Relaxed surfaces of NiIr2Co3 (C2/m)

Miller indices refer to the conventional cell with roughly a = 4.5 Å, b = 7.8 Å, c = 4.5 Å, beta = 109.6°. A slab's termination, or an adsorbate's site, needn't be the most stable one. Unless it was free, the lattice is the bulk crystal's, which may come from another functional.

A (001) slab (9 Co, 6 Ir and 3 Ni atoms, net moment 23.2 μB), relaxed in r2SCAN with the first 9 atoms held:
18
Lattice="4.4751 0 0 2.2478 3.8696 0 0 0 24.8501" pbc="T T F"
Ir 2.248 1.274 5.949
Ir 4.492 2.565 5.949
Ni 2.257 3.853 5.923
Co 0.743 1.253 7.986
Co 2.993 2.575 7.98
Co 5.266 3.857 7.986
Ni 3.748 1.263 10.122
Ir 1.507 2.549 10.122
Ir 3.762 3.847 10.122
Co 2.315 1.271 12.216
Co 4.461 2.507 12.216
Co 2.263 3.843 12.222
Ni 3.016 2.535 14.296
Ir 0.779 1.246 14.353
Ir 5.254 3.822 14.353
Co 3.731 1.293 16.399
Co 1.585 2.534 16.404
Co 3.736 3.772 16.404

A (001) slab with H2O added as an adsorbate (27 Co, 2 H, 18 Ir, 9 Ni and 1 O atoms, net moment 68.9 μB), relaxed in r2SCAN with the first 27 atoms held:
57
Lattice="0.0205 7.7393 0 -6.7025 3.8696 0 0 0 24.8501" pbc="T T F"
Ni -2.218 3.853 5.923
Ir -4.454 5.143 5.949
Ir -6.685 6.435 5.949
Ir -2.21 6.435 5.949
Ni -4.445 7.723 5.923
Ir -6.682 9.013 5.949
Ir -2.207 9.013 5.949
Ir -4.437 10.305 5.949
Ni -6.672 11.592 5.923
Co -1.482 2.575 7.98
Co -3.684 3.857 7.986
Co -5.96 5.123 7.986
Co -1.485 5.123 7.986
Co -3.71 6.445 7.98
Co -5.911 7.726 7.986
Co -1.436 7.726 7.986
Co -3.712 8.992 7.986
Co -5.937 10.315 7.98
Ni -0.727 1.263 10.122
Ir -2.968 2.549 10.122
Ir -5.188 3.847 10.122
Ir -0.713 3.847 10.122
Ni -2.954 5.133 10.122
Ir -5.196 6.418 10.122
Ir -0.72 6.418 10.122
Ir -2.94 7.716 10.122
Ni -5.182 9.002 10.122
Co -2.172 1.272 12.215
Co -0.009 2.517 12.215
Co -2.214 3.847 12.215
Co -4.387 5.145 12.21
Co -2.245 6.378 12.21
Co -4.441 7.715 12.226
Co -6.616 9.01 12.219
Co -4.468 10.246 12.219
Co -6.664 11.577 12.219
Ni -1.46 2.535 14.281
Ir -3.698 3.821 14.34
Ir -5.926 5.119 14.334
Ir -1.447 5.117 14.34
Ni -3.688 6.406 14.287
Ir -1.451 7.695 14.334
Ni -5.912 10.271 14.317
Ir -5.919 7.703 14.377
Ir -3.688 8.987 14.378
Co -0.744 1.292 16.392
Co -2.87 2.543 16.383
Co -5.215 3.8 16.385
Co -0.759 3.759 16.383
Co -2.97 5.158 16.398
Co -5.112 6.377 16.383
Co -0.666 6.418 16.384
Co -2.948 7.622 16.382
Co -5.203 9.039 16.499
O -5.114 8.882 18.651
H -5.503 8.017 18.846
H -4.171 8.786 18.848

A (001) slab with H2O added as an adsorbate (27 Co, 2 H, 18 Ir, 9 Ni and 1 O atoms, net moment 69 μB), relaxed in r2SCAN with the first 27 atoms held:
57
Lattice="0.0205 7.7393 0 -6.7025 3.8696 0 0 0 24.8501" pbc="T T F"
Co -0.741 1.287 5.942
Co -2.887 2.53 5.94
Co -5.212 3.767 5.94
Co -0.737 3.767 5.94
Co -2.968 5.157 5.942
Co -5.115 6.399 5.94
Co -0.64 6.399 5.94
Co -2.964 7.637 5.94
Co -5.196 9.027 5.942
Ni -1.457 2.531 8.041
Ir -3.694 3.818 7.991
Ir -5.921 5.112 7.991
Ir -1.446 5.112 7.991
Ni -3.684 6.4 8.041
Ir -5.921 7.688 7.991
Ir -1.446 7.688 7.991
Ir -3.674 8.981 7.991
Ni -5.911 10.27 8.041
Co -2.163 1.277 10.122
Co -0.017 2.512 10.122
Co -2.204 3.829 10.122
Co -4.391 5.146 10.122
Co -2.245 6.382 10.122
Co -4.431 7.699 10.122
Co -6.618 9.016 10.122
Co -4.472 10.251 10.122
Co -6.659 11.568 10.122
Ni -0.729 1.265 12.236
Ir -2.967 2.547 12.21
Ir -5.189 3.844 12.209
Ir -0.713 3.845 12.211
Ni -2.956 5.135 12.237
Ir -5.194 6.415 12.215
Ir -0.717 6.417 12.208
Ir -2.938 7.712 12.214
Ni -5.183 9.005 12.243
Co -3.684 3.854 14.343
Co -1.484 5.121 14.345
Co -1.483 2.572 14.35
Co -5.978 5.098 14.362
Co -3.709 6.448 14.354
Co -5.906 7.722 14.352
Co -1.402 7.729 14.362
Co -3.708 8.986 14.352
Co -5.958 10.349 14.367
Ni -2.218 3.852 16.411
Ir -4.448 5.146 16.375
Ir -6.685 6.444 16.378
Ir -2.215 6.43 16.374
Ni -4.444 7.722 16.412
Ir -6.683 9.006 16.374
Ir -2.212 9.018 16.376
Ir -4.431 10.303 16.375
Ni 0.02 7.726 16.591
O -6.638 3.85 18.798
H -6.104 4.638 18.968
H -6.024 10.844 18.966

A (001) slab with NH3 added as an adsorbate (27 Co, 3 H, 18 Ir, 1 N and 9 Ni atoms, net moment 68.8 μB), relaxed in r2SCAN with the first 27 atoms held:
58
Lattice="0.0205 7.7393 0 -6.7025 3.8696 0 0 0 24.8501" pbc="T T F"
Ni -2.218 3.853 5.923
Ir -4.454 5.143 5.949
Ir -6.685 6.435 5.949
Ir -2.21 6.435 5.949
Ni -4.445 7.723 5.923
Ir -6.682 9.013 5.949
Ir -2.207 9.013 5.949
Ir -4.437 10.305 5.949
Ni -6.672 11.592 5.923
Co -1.482 2.575 7.98
Co -3.684 3.857 7.986
Co -5.96 5.123 7.986
Co -1.485 5.123 7.986
Co -3.71 6.445 7.98
Co -5.911 7.726 7.986
Co -1.436 7.726 7.986
Co -3.712 8.992 7.986
Co -5.937 10.315 7.98
Ni -0.727 1.263 10.122
Ir -2.968 2.549 10.122
Ir -5.188 3.847 10.122
Ir -0.713 3.847 10.122
Ni -2.954 5.133 10.122
Ir -5.196 6.418 10.122
Ir -0.72 6.418 10.122
Ir -2.94 7.716 10.122
Ni -5.182 9.002 10.122
Co -2.159 1.275 12.209
Co -0.018 2.507 12.209
Co -2.212 3.844 12.228
Co -4.387 5.139 12.221
Co -2.24 6.375 12.221
Co -4.435 7.705 12.218
Co -6.626 9.012 12.216
Co -4.464 10.256 12.216
Co -6.668 11.585 12.215
Ni -1.459 2.536 14.289
Ir -5.921 5.116 14.336
Ni -3.683 6.399 14.318
Ir -5.926 7.695 14.332
Ir -1.45 7.689 14.336
Ir -3.678 8.99 14.332
Ni -5.913 10.273 14.28
Ir -3.689 3.834 14.383
Ir -1.462 5.116 14.383
Co -0.736 1.278 16.402
Co -2.879 2.501 16.383
Co -0.717 3.745 16.384
Co -5.235 3.759 16.382
Co -5.15 6.423 16.382
Co -0.62 6.415 16.381
Co -2.967 7.679 16.383
Co -5.196 9.028 16.397
Co -2.977 5.172 16.517
N -2.91 5.06 18.599
H -3.339 4.202 18.93
H -1.952 5.083 18.933
H -3.409 5.844 19.007

A (001) slab with NH3 added as an adsorbate (27 Co, 3 H, 18 Ir, 1 N and 9 Ni atoms, net moment 68.5 μB), relaxed in r2SCAN with the first 27 atoms held:
58
Lattice="0.0205 7.7393 0 -6.7025 3.8696 0 0 0 24.8501" pbc="T T F"
Co -0.741 1.287 5.942
Co -2.887 2.53 5.94
Co -5.212 3.767 5.94
Co -0.737 3.767 5.94
Co -2.968 5.157 5.942
Co -5.115 6.399 5.94
Co -0.64 6.399 5.94
Co -2.964 7.637 5.94
Co -5.196 9.027 5.942
Ni -1.457 2.531 8.041
Ir -3.694 3.818 7.991
Ir -5.921 5.112 7.991
Ir -1.446 5.112 7.991
Ni -3.684 6.4 8.041
Ir -5.921 7.688 7.991
Ir -1.446 7.688 7.991
Ir -3.674 8.981 7.991
Ni -5.911 10.27 8.041
Co -2.163 1.277 10.122
Co -0.017 2.512 10.122
Co -2.204 3.829 10.122
Co -4.391 5.146 10.122
Co -2.245 6.382 10.122
Co -4.431 7.699 10.122
Co -6.618 9.016 10.122
Co -4.472 10.251 10.122
Co -6.659 11.568 10.122
Ni -0.725 1.263 12.244
Ir -2.966 2.547 12.22
Ir -5.187 3.843 12.213
Ir -0.712 3.841 12.212
Ni -2.954 5.132 12.234
Ir -5.19 6.415 12.213
Ir -0.718 6.417 12.211
Ir -2.941 7.712 12.217
Ni -5.182 9.003 12.237
Co -1.482 5.113 14.342
Co -5.901 7.722 14.343
Co -1.433 7.725 14.346
Co -3.699 8.983 14.347
Co -5.934 10.315 14.346
Co -1.483 2.571 14.353
Co -3.694 3.876 14.362
Co -5.921 5.123 14.366
Co -3.716 6.411 14.366
Ni -2.196 3.843 16.397
Ir -6.689 6.441 16.375
Ir -2.189 6.439 16.375
Ni -4.438 7.732 16.397
Ir -6.674 9.01 16.382
Ir -2.197 9.008 16.388
Ir -4.428 10.286 16.37
Ni -6.674 11.579 16.393
Ir -4.443 5.141 16.472
N -4.465 5.114 18.694
H -3.934 4.317 19.025
H -5.42 5.044 19.025
H -4.048 5.97 19.042

A (001) slab with NH3 added as an adsorbate (27 Co, 3 H, 18 Ir, 1 N and 9 Ni atoms, net moment 69 μB), relaxed in r2SCAN with the first 27 atoms held:
58
Lattice="0.0205 7.7393 0 -6.7025 3.8696 0 0 0 24.8501" pbc="T T F"
Co -0.741 1.287 5.942
Co -2.887 2.53 5.94
Co -5.212 3.767 5.94
Co -0.737 3.767 5.94
Co -2.968 5.157 5.942
Co -5.115 6.399 5.94
Co -0.64 6.399 5.94
Co -2.964 7.637 5.94
Co -5.196 9.027 5.942
Ni -1.457 2.531 8.041
Ir -3.694 3.818 7.991
Ir -5.921 5.112 7.991
Ir -1.446 5.112 7.991
Ni -3.684 6.4 8.041
Ir -5.921 7.688 7.991
Ir -1.446 7.688 7.991
Ir -3.674 8.981 7.991
Ni -5.911 10.27 8.041
Co -2.163 1.277 10.122
Co -0.017 2.512 10.122
Co -2.204 3.829 10.122
Co -4.391 5.146 10.122
Co -2.245 6.382 10.122
Co -4.431 7.699 10.122
Co -6.618 9.016 10.122
Co -4.472 10.251 10.122
Co -6.659 11.568 10.122
Ni -0.728 1.265 12.233
Ir -2.967 2.548 12.21
Ir -5.189 3.843 12.207
Ir -0.713 3.845 12.21
Ni -2.955 5.135 12.237
Ir -5.194 6.413 12.219
Ir -0.717 6.418 12.207
Ir -2.937 7.712 12.219
Ni -5.183 9.005 12.243
Co -1.481 2.572 14.348
Co -3.685 3.856 14.342
Co -1.484 5.123 14.342
Co -5.984 5.097 14.361
Co -3.714 6.45 14.354
Co -5.908 7.727 14.351
Co -1.402 7.734 14.361
Co -3.714 8.989 14.351
Co -5.961 10.357 14.367
Ni -2.22 3.856 16.409
Ir -4.45 5.15 16.373
Ir -6.689 6.447 16.377
Ir -2.219 6.434 16.372
Ni -4.447 7.726 16.411
Ir -6.687 9.009 16.372
Ir -2.216 9.022 16.377
Ir -4.432 10.307 16.372
Ni -6.678 11.6 16.7
N -6.673 11.587 18.77
H -6.207 4.663 19.126
H -0.922 7.727 19.121
H -6.209 10.754 19.114
